Relaxed surfaces of Pd2SiGa (P21)

Miller indices refer to the conventional cell with roughly a = 4.8 Å, b = 4.8 Å, c = 4.8 Å, beta = 90.3°. A slab's termination, or an adsorbate's site, needn't be the most stable one. Unless it was free, the lattice is the bulk crystal's, which may come from another functional.

A (001) slab (6 Ga, 12 Pd and 6 Si atoms), relaxed in r2SCAN with the first 8 atoms held:
24
Lattice="4.844 0 0 0 4.8754 0 0 0 27.4631" pbc="T T F"
Pd 4.172 3.36 12.002
Si 1.659 4.291 12.007
Si 4.081 0.997 12.932
Pd 1.75 1.928 12.937
Pd 0.698 4.473 14.34
Ga 3.159 3.437 14.464
Ga 0.737 1.988 15.337
Pd 3.12 0.952 15.461
Pd 4.284 3.22 7.299
Si 1.836 4.079 7.256
Si 4.219 0.776 7.805
Pd 1.866 1.682 7.998
Ga 3.167 3.314 9.581
Pd 0.742 4.367 9.581
Ga 0.743 1.883 10.361
Pd 3.153 0.83 10.652
Pd 4.138 3.477 16.873
Si 1.688 4.437 16.944
Si 4.036 1.147 17.807
Pd 1.693 2.107 17.753
Pd 0.679 4.618 19.152
Ga 3.123 3.65 19.668
Pd 3.101 1.201 20.061
Ga 0.654 2.113 20.285

A (10-2) slab (10 Ga, 20 Pd and 10 Si atoms), relaxed in r2SCAN:
40
Lattice="4.844 0 0 0 10.773 0 0 0 23.7421" pbc="T T F"
Ga 3.107 7.633 7.163
Si 1.745 1.632 7.321
Ga 0.6 9.406 7.273
Pd 0.681 6.776 7.353
Pd 1.762 4.077 7.506
Pd 4.199 2.45 7.673
Si 4.086 4.884 7.71
Pd 3.014 10.368 7.803
Si 1.779 5.921 9.282
Pd 0.649 0.332 9.363
Pd 1.735 8.399 9.586
Ga 3.131 1.326 9.712
Ga 0.757 3.019 9.676
Pd 4.181 6.718 9.838
Si 4.052 9.177 9.832
Pd 3.161 4.004 10.064
Si 1.664 10.245 11.472
Pd 0.749 4.671 11.619
Pd 1.764 1.97 11.833
Ga 0.791 7.359 11.786
Pd 4.186 0.309 11.909
Ga 3.213 5.693 11.956
Pd 3.171 8.381 12.123
Si 4.086 2.807 12.27
Pd 0.739 9.048 13.678
Si 1.63 3.875 13.91
Pd 1.759 6.334 13.904
Ga 0.709 0.953 14.03
Ga 3.179 10.033 14.066
Pd 4.157 4.652 14.156
Pd 3.071 1.947 14.379
Si 4.201 7.131 14.46
Pd 0.592 2.684 15.939
Si 1.664 8.168 16.033
Pd 1.777 10.602 16.069
Pd 4.184 8.975 16.236
Si 4.167 0.647 16.421
Pd 3.103 6.276 16.39
Ga 3.022 3.646 16.47
Ga 0.685 5.419 16.579

A (100) slab (6 Ga, 12 Pd and 6 Si atoms), relaxed in r2SCAN:
24
Lattice="4.844 0 0 0 4.864 0 0 0 27.4427" pbc="T T F"
Ga 0.771 0.495 7.11
Pd 1.721 2.895 7.398
Si 4.121 2.865 7.888
Pd 3.15 0.517 8.177
Si 1.634 1.842 9.62
Pd 0.661 4.232 9.591
Ga 3.126 4.252 10.465
Pd 4.189 1.817 10.59
Ga 0.728 0.216 12.044
Pd 1.769 2.677 12.024
Si 4.084 2.643 12.937
Pd 3.111 0.298 13.047
Pd 0.689 4.015 14.396
Si 1.662 1.67 14.506
Pd 4.191 1.636 15.419
Ga 3.15 4.097 15.398
Pd 1.766 2.497 16.853
Ga 0.704 0.061 16.978
Si 4.056 2.471 17.823
Pd 3.083 0.081 17.852
Pd 0.728 3.796 19.266
Si 1.699 1.448 19.555
Pd 4.143 1.418 20.045
Ga 3.193 3.818 20.332

A (10-1) slab (6 Ga, 12 Pd and 6 Si atoms), relaxed in r2SCAN:
24
Lattice="4.844 0 0 0 6.7889 0 0 0 24.3269" pbc="T T F"
Ga 0.672 2.818 7.059
Pd 3.073 3.305 7.879
Si 1.734 5.336 8.024
Pd 4.209 5.957 8.577
Pd 1.72 0.837 8.792
Si 4.075 1.482 9.179
Pd 0.686 3.449 9.652
Ga 3.161 4.287 10.216
Ga 0.766 5.943 10.658
Si 1.676 1.955 11.307
Pd 3.13 6.775 11.277
Pd 4.177 2.581 11.964
Pd 1.755 4.241 12.363
Si 4.098 4.867 13.02
Pd 0.708 0.046 13.05
Ga 3.188 0.879 13.669
Ga 0.739 2.535 14.111
Pd 3.108 3.372 14.675
Si 1.653 5.34 15.148
Pd 4.142 5.984 15.535
Pd 1.787 0.864 15.75
Si 4.156 1.486 16.302
Pd 0.651 3.516 16.448
Ga 3.094 4.003 17.268

A (010) slab (6 Ga, 12 Pd and 6 Si atoms), relaxed in r2SCAN with the first 8 atoms held:
24
Lattice="4.8754 0 0 0.1374 4.8621 0 0 0 27.4424" pbc="T T F"
Ga 1.713 0.437 12.023
Pd 4.335 4.302 11.984
Si 4.153 1.968 12.945
Pd 1.79 2.898 13.036
Pd 0.677 0.561 14.406
Ga 3.3 4.425 14.445
Si 0.859 2.894 15.367
Pd 3.222 1.964 15.458
Ga 1.813 0.435 7.066
Pd 4.363 4.393 7.323
Si 4.245 1.986 7.869
Pd 1.886 2.912 8.169
Pd 0.712 0.621 9.603
Ga 3.312 4.463 9.605
Si 0.849 2.952 10.39
Pd 3.217 1.972 10.636
Pd 4.292 4.291 16.827
Ga 1.728 0.424 16.935
Si 4.108 1.944 17.815
Pd 1.716 2.899 17.771
Pd 0.644 0.487 19.254
Ga 3.237 4.408 19.775
Pd 3.1 1.974 20.035
Si 0.65 2.842 20.034

A (011) slab (6 Ga, 12 Pd and 6 Si atoms), relaxed in r2SCAN with the first 8 atoms held:
24
Lattice="4.8754 0 0 0.1374 6.8633 0 0 0 24.1476" pbc="T T F"
Ga 1.576 2.513 10.572
Pd 4.061 1.779 11.248
Si 0.722 6.614 11.207
Pd 3.085 6.02 11.928
Pd 0.54 4.283 12.173
Ga 3.025 3.604 12.904
Pd 1.516 1.528 12.984
Si 3.879 0.805 13.576
Ga 1.81 5.633 7.058
Si 0.667 3.101 7.945
Pd 4.275 5.15 7.866
Pd 3.055 2.66 8.58
Pd 0.652 0.853 8.756
Ga 3.12 0.214 9.157
Pd 1.711 5.018 9.645
Si 4.068 4.285 10.122
Ga 1.59 5.923 13.994
Pd 4.088 5.2 14.55
Si 0.599 3.127 14.931
Pd 2.973 2.557 15.406
Pd 0.362 0.81 15.531
Pd 1.58 4.915 16.299
Ga 2.838 0.212 16.398
Si 3.967 4.358 16.851

A (101) slab (8 Ga, 16 Pd and 8 Si atoms), relaxed in r2SCAN:
32
Lattice="4.844 0 0 0 6.9834 0 0 0 27.4211" pbc="T T F"
Si 1.705 0.691 7.291
Ga 0.665 4.875 7.675
Pd 4.206 0.069 7.892
Pd 0.783 2.567 8.664
Pd 3.053 4.453 8.66
Ga 3.225 2.01 9.194
Pd 1.779 6.804 9.597
Si 4.11 6.131 10.123
Si 1.591 4.366 10.527
Ga 0.722 1.514 11.104
Pd 4.176 3.629 11.182
Pd 3.113 0.88 11.986
Pd 0.682 6.104 12.163
Pd 1.736 3.311 12.79
Ga 3.149 5.451 12.867
Si 4.059 2.628 13.47
Si 1.637 0.824 13.951
Pd 4.158 0.141 14.631
Ga 0.727 4.984 14.554
Pd 3.104 4.331 15.258
Pd 0.691 2.572 15.435
Pd 1.754 6.807 16.239
Ga 3.144 1.938 16.317
Si 4.013 6.07 16.894
Si 1.688 4.304 17.298
Pd 4.201 3.631 17.824
Ga 0.803 1.442 18.227
Pd 3.205 0.885 18.757
Pd 0.631 5.983 18.761
Pd 1.784 3.383 19.529
Ga 3.087 5.561 19.746
Si 4.127 2.761 20.13

A (110) slab (6 Ga, 12 Pd and 6 Si atoms), relaxed in r2SCAN with the first 10 atoms held:
24
Lattice="4.864 0 0 -0.1377 6.8713 0 0 0 24.1737" pbc="T T F"
Si 2.779 0.028 10.163
Ga 0.21 5.188 10.576
Ga 4.241 2.435 11.255
Pd 2.672 4.468 11.289
Pd 1.778 1.726 11.979
Pd 4.147 0.018 12.213
Pd 0.304 4.244 12.998
Si 1.672 6.295 12.976
Si 2.642 3.485 13.598
Ga 0.21 1.773 14.011
Ga 0.401 1.544 7.144
Ga 4.145 5.747 7.773
Pd 2.86 1.016 7.979
Pd 1.704 5.211 8.623
Pd 4.235 3.43 8.775
Si 1.852 2.889 9.243
Pd 0.469 0.805 9.665
Pd 2.708 1.018 14.585
Ga 4.162 5.851 14.956
Pd 1.688 5.198 15.455
Pd 3.991 3.426 15.593
Si 1.644 2.913 16.26
Pd 0.372 0.863 16.384
Si 2.746 0.29 16.916

A (20-1) slab (10 Ga, 20 Pd and 10 Si atoms), relaxed in r2SCAN:
40
Lattice="4.844 0 0 0 10.7576 0 0 0 25.6758" pbc="T T F"
Si 1.733 1.949 7.603
Ga 0.584 6.42 7.818
Pd 4.127 2.42 8.178
Pd 0.749 10.648 8.363
Ga 3.191 0.03 8.623
Pd 2.999 6.586 8.757
Pd 1.704 3.956 8.904
Si 1.708 8.607 9.263
Si 4.05 4.44 9.458
Ga 0.73 1.763 10.116
Pd 4.201 8.924 10.188
Pd 0.675 6.162 10.467
Pd 3.113 2.311 10.954
Ga 3.172 6.774 11.236
Pd 1.77 10.36 11.171
Si 1.71 4.218 11.536
Si 4.087 0.026 11.834
Ga 0.773 8.169 12.172
Pd 4.215 4.562 12.409
Pd 0.741 1.872 12.626
Pd 3.163 8.72 13.049
Pd 1.793 6.029 13.267
Ga 3.195 2.423 13.504
Si 1.665 10.565 13.842
Si 4.132 6.373 14.14
Ga 0.75 3.818 14.44
Pd 4.192 0.231 14.505
Pd 0.691 8.28 14.722
Pd 3.097 4.429 15.209
Pd 1.778 1.667 15.488
Ga 3.152 8.828 15.56
Si 1.628 6.152 16.218
Si 4.13 1.984 16.413
Pd 4.126 6.635 16.772
Pd 0.577 4.005 16.919
Ga 0.769 10.561 17.053
Pd 3.171 10.7 17.313
Pd 1.705 8.171 17.498
Ga 3.006 4.172 17.858
Si 4.155 8.642 18.073

A (021) slab (10 Ga, 20 Pd and 10 Si atoms), relaxed in r2SCAN with the first 11 atoms held:
40
Lattice="4.8754 0 0 0.2748 10.8639 0 0 0 23.6317" pbc="T T F"
Ga 3.162 2.097 9.967
Pd 4.335 7.401 9.988
Si 0.722 1.138 11.476
Pd 1.79 6.615 11.555
Ga 1.713 3.959 11.746
Pd 0.815 9.485 11.656
Si 4.153 5.741 11.889
Pd 3.085 0.346 11.972
Ga 3.3 8.609 12.135
Pd 4.198 3.049 12.156
Si 0.859 7.65 13.644
Ga 1.836 1.779 7.293
Ga 3.356 6.43 7.311
Si 0.901 9.708 7.34
Pd 1.823 4.406 7.371
Pd 0.879 7.286 7.429
Si 4.199 3.677 7.53
Pd 3.328 8.993 7.704
Pd 4.257 0.887 7.868
Si 0.734 5.434 9.177
Pd 1.722 0.08 9.404
Pd 0.681 2.917 9.56
Ga 1.868 8.26 9.6
Si 4.34 10.061 9.667
Pd 3.21 4.706 9.857
Pd 1.649 2.287 13.656
Pd 0.684 5.159 13.743
Pd 3.222 6.858 14.046
Ga 1.877 10.466 13.952
Si 3.999 1.403 14.06
Ga 3.113 4.31 14.34
Pd 4.371 9.59 14.29
Pd 1.908 8.681 15.777
Pd 0.537 0.859 15.904
Si 0.738 3.285 15.952
Pd 3.09 2.502 16.146
Si 4.321 7.804 16.11
Pd 4.303 5.287 16.306
Ga 1.856 5.97 16.459
Ga 3.245 10.82 16.526

A (210) slab (10 Ga, 20 Pd and 10 Si atoms), relaxed in r2SCAN with the first 8 atoms held:
40
Lattice="4.864 0 0 -0.1377 10.8448 0 0 0 23.666" pbc="T T F"
Ga 4.241 0.132 11.494
Pd 0.304 5.623 11.544
Pd 4.009 8.381 11.637
Ga 0.21 2.958 11.722
Si 2.642 4.712 11.872
Pd 1.641 10.075 11.956
Pd 2.672 2.049 12.17
Si 1.672 7.575 12.172
Ga 4.172 8.756 7.099
Ga 0.474 0.802 7.244
Pd 0.526 3.462 7.32
Pd 4.185 6.212 7.397
Si 2.878 2.664 7.457
Si 1.828 5.485 7.632
Pd 1.746 7.906 7.747
Pd 2.756 10.805 7.878
Ga 4.207 4.457 9.258
Pd 0.359 9.984 9.379
Pd 4.189 1.879 9.518
Ga 0.195 7.287 9.574
Si 2.69 9.11 9.657
Si 1.846 1.127 9.912
Pd 1.789 3.587 9.865
Pd 2.673 6.361 10.057
Pd 0.276 1.312 13.655
Pd 4.006 4.062 13.75
Ga 4.157 6.61 13.776
Ga 0.121 9.469 13.908
Si 2.661 0.398 14.027
Pd 1.662 5.784 14.044
Pd 2.616 8.572 14.281
Si 1.555 3.304 14.43
Pd 0.319 7.798 15.889
Pd 3.918 10.62 15.909
Pd 1.709 1.436 16.118
Si 2.676 6.816 16.169
Ga 4.18 2.323 16.277
Pd 2.645 4.312 16.278
Si 1.509 9.882 16.297
Ga 0.193 5.102 16.421

A (102) slab (10 Ga, 20 Pd and 10 Si atoms), relaxed in r2SCAN:
40
Lattice="4.844 0 0 0 11.0189 0 0 0 23.6127" pbc="T T F"
Ga 0.67 8.338 7.088
Pd 1.863 2.754 7.359
Ga 3.193 4.955 7.397
Si 1.698 0.281 7.519
Si 4.218 2.075 7.526
Pd 0.756 5.84 7.466
Pd 3.096 7.521 7.795
Pd 4.202 10.434 7.888
Ga 0.655 3.967 9.165
Pd 1.775 9.544 9.357
Pd 0.664 1.395 9.621
Si 1.618 6.858 9.555
Si 4.111 8.699 9.678
Ga 3.141 0.582 9.998
Pd 3.087 3.138 9.968
Pd 4.119 6.006 10.011
Pd 1.681 5.197 11.374
Ga 0.726 10.614 11.486
Pd 0.708 8.054 11.6
Si 1.614 2.462 11.773
Si 4.036 4.344 11.84
Pd 3.13 9.771 12.013
Ga 3.148 7.211 12.126
Pd 4.103 1.61 12.238
Pd 1.697 0.8 13.601
Pd 0.665 3.668 13.644
Ga 0.719 6.225 13.615
Si 1.689 9.126 13.934
Pd 3.086 5.411 13.992
Si 4.04 10.967 14.057
Pd 4.197 8.281 14.255
Ga 3.077 2.839 14.448
Pd 1.78 7.391 15.724
Pd 0.674 10.304 15.818
Pd 3.178 0.966 16.147
Si 1.796 4.731 16.086
Si 4.12 6.525 16.093
Ga 0.771 1.851 16.216
Pd 4.285 4.052 16.253
Ga 3.092 9.487 16.524
